Relaxed crystal structures

CsBiBr2F2 (P4/mmm), relaxed in r2SCAN:
{"group": "P4/mmm", "cell": {"a": 4.546, "c": 9.538}, "sites": [["Cs", "1a", 0, 0, 0], ["Bi", "1d", 0.5, 0.5, 0.5], ["Br", "2h", 0.5, 0.5, 0.199], ["F", "2e", 0, 0.5, 0.5]]}

CsTlBr2F2 (P4/mmm), relaxed in r2SCAN:
{"group": "P4/mmm", "cell": {"a": 4.478, "c": 8.907}, "sites": [["Cs", "1a", 0, 0, 0], ["Tl", "1d", 0.5, 0.5, 0.5], ["Br", "2h", 0.5, 0.5, 0.2038], ["F", "2e", 0, 0.5, 0.5]]}

TlScBr2F2 (P4/mmm), relaxed in r2SCAN:
{"group": "P4/mmm", "cell": {"a": 4.051, "c": 9.054}, "sites": [["Tl", "1a", 0, 0, 0], ["Sc", "1d", 0.5, 0.5, 0.5], ["Br", "2h", 0.5, 0.5, 0.2063], ["F", "2e", 0, 0.5, 0.5]]}

RbInBr2F2 (P4/mmm), relaxed in r2SCAN:
{"group": "P4/mmm", "cell": {"a": 4.224, "c": 8.871}, "sites": [["Rb", "1a", 0, 0, 0], ["In", "1d", 0.5, 0.5, 0.5], ["Br", "2h", 0.5, 0.5, 0.205], ["F", "2e", 0, 0.5, 0.5]]}

CsInCl2F2 (P4/mmm), relaxed in r2SCAN:
{"group": "P4/mmm", "cell": {"a": 4.231, "c": 8.552}, "sites": [["Cs", "1a", 0, 0, 0], ["In", "1d", 0.5, 0.5, 0.5], ["Cl", "2h", 0.5, 0.5, 0.2117], ["F", "2e", 0, 0.5, 0.5]]}

TlGaBr2F2 (P4/mmm), relaxed in r2SCAN:
{"group": "P4/mmm", "cell": {"a": 3.894, "c": 8.765}, "sites": [["Tl", "1a", 0, 0, 0], ["Ga", "1d", 0.5, 0.5, 0.5], ["Br", "2h", 0.5, 0.5, 0.2187], ["F", "2e", 0, 0.5, 0.5]]}
